Relaxed structures: P-3m1 CaCd2P2(10-11) on Fd-3m Si(111)

3 cells of CaCd2P2(10-11) on 8 of Si(111), with [01-1-1] along [2-31]; the film is strained by +3.7% and −3.1% in the plane and +0.1% along its normal. The learned potential PET-MAD placed the film on the substrate, for up to three pairs of terminations. DFT then relaxed up to 6 Å on each side of the interface, with the rest of the substrate held and the rest of the film rigid, and the same atoms of each slab alone.

The interface (21 Ca, 42 Cd, 8 H, 42 P and 128 Si atoms), relaxed in r2SCAN+rVV10:
241
Lattice="-1.9202 9.9774 0 -9.6007 -3.3258 0 0 0 60.48" pbc="T T F"
H -9.589 -3.32 6.501
H -7.669 0.006 6.501
H -3.829 0.006 6.501
H -9.589 3.332 6.501
H -5.749 3.332 6.501
H -1.909 3.332 6.501
H -7.669 6.657 6.501
H -3.829 6.657 6.501
Si -9.592 -3.322 7.995
Si -7.672 0.004 7.995
Si -3.832 0.004 7.995
Si -9.592 3.33 7.995
Si -5.752 3.33 7.995
Si -1.911 3.33 7.995
Si -7.672 6.655 7.995
Si -3.832 6.655 7.995
Si -7.673 -2.215 8.751
Si -9.593 1.111 8.751
Si -5.753 1.111 8.751
Si -1.912 1.111 8.751
Si -7.673 4.437 8.751
Si -3.833 4.437 8.751
Si -5.753 7.763 8.751
Si -1.912 7.763 8.751
Si -7.671 -2.214 11.1
Si -9.591 1.112 11.1
Si -5.751 1.112 11.1
Si -1.911 1.112 11.1
Si -7.671 4.438 11.1
Si -3.831 4.438 11.1
Si -5.751 7.764 11.1
Si -1.911 7.764 11.1
Si -9.591 -1.106 11.879
Si -5.751 -1.106 11.879
Si -7.671 2.22 11.879
Si -3.831 2.22 11.879
Si -9.591 5.546 11.879
Si -5.751 5.546 11.879
Si -1.91 5.546 11.879
Si -3.831 8.872 11.879
Si -9.601 -1.109 14.226
Si -5.76 -1.109 14.226
Si -7.681 2.217 14.226
Si -3.84 2.217 14.226
Si -9.601 5.543 14.226
Si -5.76 5.543 14.226
Si -1.92 5.543 14.226
Si -3.84 8.869 14.226
Si -7.681 0 15.01
Si -3.84 0 15.01
Si 0 0 15.01
Si -9.601 3.326 15.01
Si -5.76 3.326 15.01
Si -1.92 3.326 15.01
Si -7.681 6.652 15.01
Si -3.84 6.652 15.01
Si -7.681 0 17.362
Si -3.84 0 17.362
Si 0 0 17.362
Si -9.601 3.326 17.362
Si -5.76 3.326 17.362
Si -1.92 3.326 17.362
Si -7.681 6.652 17.362
Si -3.84 6.652 17.362
Si -7.681 -2.217 18.146
Si -9.601 1.109 18.146
Si -5.76 1.109 18.146
Si -1.92 1.109 18.146
Si -7.681 4.434 18.146
Si -3.84 4.434 18.146
Si -5.76 7.76 18.146
Si -1.92 7.76 18.146
Si -7.681 -2.217 20.497
Si -9.601 1.109 20.497
Si -5.76 1.109 20.497
Si -1.92 1.109 20.497
Si -7.681 4.434 20.497
Si -3.84 4.434 20.497
Si -5.76 7.76 20.497
Si -1.92 7.76 20.497
Si -9.601 -1.109 21.281
Si -5.76 -1.109 21.281
Si -7.681 2.217 21.281
Si -3.84 2.217 21.281
Si -9.601 5.543 21.281
Si -5.76 5.543 21.281
Si -1.92 5.543 21.281
Si -3.84 8.869 21.281
Si -9.601 -1.109 23.633
Si -5.76 -1.109 23.633
Si -7.681 2.217 23.633
Si -3.84 2.217 23.633
Si -9.601 5.543 23.633
Si -5.76 5.543 23.633
Si -1.92 5.543 23.633
Si -3.84 8.869 23.633
Si -7.681 0 24.417
Si -3.84 0 24.417
Si 0 0 24.417
Si -9.601 3.326 24.417
Si -5.76 3.326 24.417
Si -1.92 3.326 24.417
Si -7.681 6.652 24.417
Si -3.84 6.652 24.417
Si -7.676 -0.014 26.76
Si -3.852 -0.012 26.789
Si -0.018 0.006 26.765
Si -9.579 3.317 26.784
Si -5.758 3.347 26.768
Si -1.939 3.329 26.797
Si -7.702 6.622 26.776
Si -3.847 6.644 26.773
Si -7.694 -2.229 27.538
Si -9.587 1.087 27.537
Si -5.772 1.131 27.517
Si -5.785 7.728 27.541
Si -1.912 7.758 27.502
Si -1.936 1.105 27.571
Si -7.666 4.424 27.617
Si -3.858 4.446 27.61
Si -1.89 7.772 29.85
Si -7.764 -2.226 29.901
Si -9.585 1.021 29.895
Si -1.921 1.144 29.941
Si -5.757 1.165 29.867
Si -5.795 7.732 29.904
Si -3.877 4.417 30.007
Si -7.707 4.454 30.015
Si -5.82 -1.086 30.449
Si -1.896 5.543 30.489
Si -3.844 8.849 30.509
Si -7.698 2.204 30.744
Si -3.849 2.192 30.741
Si -9.647 5.572 30.717
Si -9.611 -1.135 30.835
Si -5.78 5.559 30.9
Cd -6.442 -0.273 32.841
Cd -10.429 2.114 32.869
Cd -4.367 7.879 32.899
P -7.722 2.114 33.081
P -5.717 5.62 33.269
Ca -0.907 0.63 33.432
P -3.894 -0.038 33.528
Ca -4.705 2.714 33.622
Ca -8.725 5.049 33.609
P -1.904 7.703 33.612
P -7.655 -2.207 34.044
P -1.903 3.366 33.994
Cd -8.965 -0.021 34.61
Cd -6.991 7.771 34.627
Cd -3.194 5.583 34.653
Cd -7.492 2.534 35.932
Cd -3.627 0.327 36.031
Cd -1.722 8.114 36.095
P -1.079 0.347 36.635
P -4.958 2.565 36.589
P -8.72 4.744 36.597
Ca -7.762 -2.375 36.922
Ca -2.004 3.162 36.91
Ca -5.86 5.36 37.033
P -8.667 0.502 37.193
P -2.978 5.976 37.268
P -6.76 8.172 37.252
Cd -6.135 0.451 37.932
Cd -9.976 2.668 37.932
Cd -4.215 8.211 37.932
Cd -0.879 0.674 39.19
Cd -4.72 2.891 39.19
Cd -8.56 5.109 39.19
P -7.932 -2.683 39.876
P -2.172 2.86 39.876
P -6.012 5.077 39.876
Ca -8.848 0.18 40.2
Ca -3.087 5.723 40.2
Ca -6.928 7.94 40.2
P -5.925 0.823 40.527
P -9.766 3.041 40.527
P -4.005 8.584 40.527
Cd -3.377 0.794 41.21
Cd -7.217 3.011 41.21
Cd -11.058 5.228 41.21
Cd -7.722 -2.309 42.469
Cd -1.961 3.234 42.469
Cd -5.802 5.452 42.469
P -9.014 -0.123 43.154
P -3.254 5.42 43.154
P -7.094 7.638 43.154
Ca -6.09 0.523 43.479
Ca -9.93 2.74 43.479
Ca -4.169 8.283 43.479
P -3.167 1.166 43.806
P -7.008 3.384 43.806
P -10.848 5.601 43.806
Cd -0.619 1.137 44.489
Cd -4.459 3.354 44.489
Cd -8.299 5.571 44.489
Cd -8.804 0.252 45.748
Cd -3.043 5.795 45.748
Cd -6.884 8.012 45.748
P -6.256 0.221 46.433
P -10.096 2.438 46.433
P -4.336 7.981 46.433
Ca -3.331 0.866 46.757
Ca -7.172 3.083 46.757
Ca -11.012 5.301 46.757
P -0.409 1.51 47.085
P -4.249 3.727 47.085
P -8.089 5.944 47.085
Cd -7.461 -1.846 47.768
Cd -1.701 3.697 47.768
Cd -5.541 5.914 47.768
Cd -6.045 0.595 49.027
Cd -9.886 2.812 49.027
Cd -4.125 8.355 49.027
P -3.502 0.569 49.669
P -7.342 2.786 49.669
P -11.182 5.004 49.669
Ca -0.57 1.212 50.032
Ca -4.41 3.43 50.032
Ca -8.251 5.647 50.032
P -7.243 -1.473 50.352
P -1.483 4.07 50.352
P -5.323 6.287 50.352
Cd -4.686 -1.478 51.071
Cd -8.526 0.739 51.071
Cd -2.766 6.282 51.071
Cd -3.243 1.016 52.214
Cd -7.084 3.233 52.214
Cd -10.924 5.451 52.214
P -0.731 0.937 53.037
P -4.571 3.155 53.037
P -8.411 5.372 53.037
Ca -7.435 -1.805 53.232
Ca -1.675 3.738 53.232
Ca -5.515 5.955 53.232
P -4.512 -1.183 53.674
P -8.353 1.035 53.674
P -2.592 6.577 53.674
Cd -5.778 1.059 53.903
Cd -9.618 3.276 53.903
Cd -3.858 8.819 53.903

The strained slab of P-3m1 CaCd2P2(10-11) alone (21 Ca, 42 Cd and 42 P atoms), relaxed in r2SCAN+rVV10:
105
Lattice="-1.9202 9.9774 0 -9.6007 -3.3258 0 0 0 34.56" pbc="T T F"
Cd -6.423 -0.049 6.858
Cd -10.262 2.168 6.858
Cd -4.502 7.711 6.858
P -3.837 -0.007 7.075
P -7.677 2.211 7.075
P -1.917 7.754 7.075
Ca -0.929 0.597 7.518
Ca -4.769 2.815 7.518
Ca -8.609 5.032 7.518
P -7.63 -2.141 7.702
P -1.87 3.402 7.702
P -5.71 5.62 7.702
Cd -8.957 -0.004 8.544
Cd -3.196 5.539 8.543
Cd -7.036 7.757 8.543
Cd -3.672 0.28 9.685
Cd -7.512 2.497 9.684
Cd -1.752 8.04 9.684
P -1.109 0.284 10.398
P -4.949 2.501 10.398
P -8.789 4.718 10.398
Ca -7.785 -2.411 10.726
Ca -2.025 3.132 10.726
Ca -5.865 5.349 10.726
P -8.699 0.445 11.084
P -2.939 5.988 11.084
P -6.779 8.205 11.084
Cd -6.148 0.431 11.729
Cd -9.988 2.648 11.729
Cd -4.228 8.191 11.729
Cd -0.892 0.654 12.988
Cd -4.732 2.871 12.988
Cd -8.572 5.089 12.988
P -7.945 -2.703 13.673
P -2.184 2.84 13.673
P -6.025 5.057 13.673
Ca -8.86 0.16 13.997
Ca -3.1 5.703 13.997
Ca -6.94 7.92 13.997
P -5.938 0.803 14.324
P -9.778 3.021 14.324
P -4.018 8.564 14.324
Cd -3.39 0.774 15.008
Cd -7.23 2.991 15.008
Cd -11.07 5.208 15.008
Cd -7.734 -2.328 16.267
Cd -1.974 3.215 16.267
Cd -5.814 5.432 16.267
P -9.027 -0.142 16.952
P -3.267 5.401 16.952
P -7.107 7.618 16.952
Ca -6.102 0.503 17.276
Ca -9.943 2.72 17.276
Ca -4.182 8.264 17.276
P -3.18 1.147 17.603
P -7.02 3.364 17.603
P -10.86 5.581 17.603
Cd -0.631 1.117 18.287
Cd -4.472 3.334 18.287
Cd -8.312 5.551 18.287
Cd -8.816 0.232 19.546
Cd -3.056 5.775 19.546
Cd -6.896 7.992 19.546
P -6.269 0.201 20.231
P -10.109 2.418 20.231
P -4.348 7.961 20.231
Ca -3.344 0.846 20.555
Ca -7.184 3.064 20.555
Ca -11.024 5.281 20.555
P -0.421 1.49 20.882
P -4.262 3.707 20.882
P -8.102 5.924 20.882
Cd -7.474 -1.866 21.566
Cd -1.713 3.677 21.566
Cd -5.554 5.894 21.566
Cd -6.058 0.575 22.824
Cd -9.898 2.792 22.824
Cd -4.138 8.335 22.824
P -3.514 0.549 23.466
P -7.354 2.767 23.466
P -11.195 4.984 23.466
Ca -0.583 1.193 23.829
Ca -4.423 3.41 23.829
Ca -8.263 5.627 23.829
P -7.256 -1.493 24.149
P -1.495 4.05 24.149
P -5.335 6.267 24.149
Cd -4.698 -1.498 24.869
Cd -8.539 0.719 24.869
Cd -2.778 6.262 24.869
Cd -3.256 0.996 26.011
Cd -7.096 3.214 26.011
Cd -10.937 5.431 26.011
P -0.743 0.918 26.834
P -4.583 3.135 26.834
P -8.424 5.352 26.834
Ca -7.448 -1.825 27.029
Ca -1.687 3.718 27.029
Ca -5.527 5.935 27.029
P -4.525 -1.202 27.472
P -8.365 1.015 27.472
P -2.605 6.558 27.472
Cd -5.791 1.039 27.7
Cd -9.631 3.256 27.7
Cd -3.87 8.799 27.7
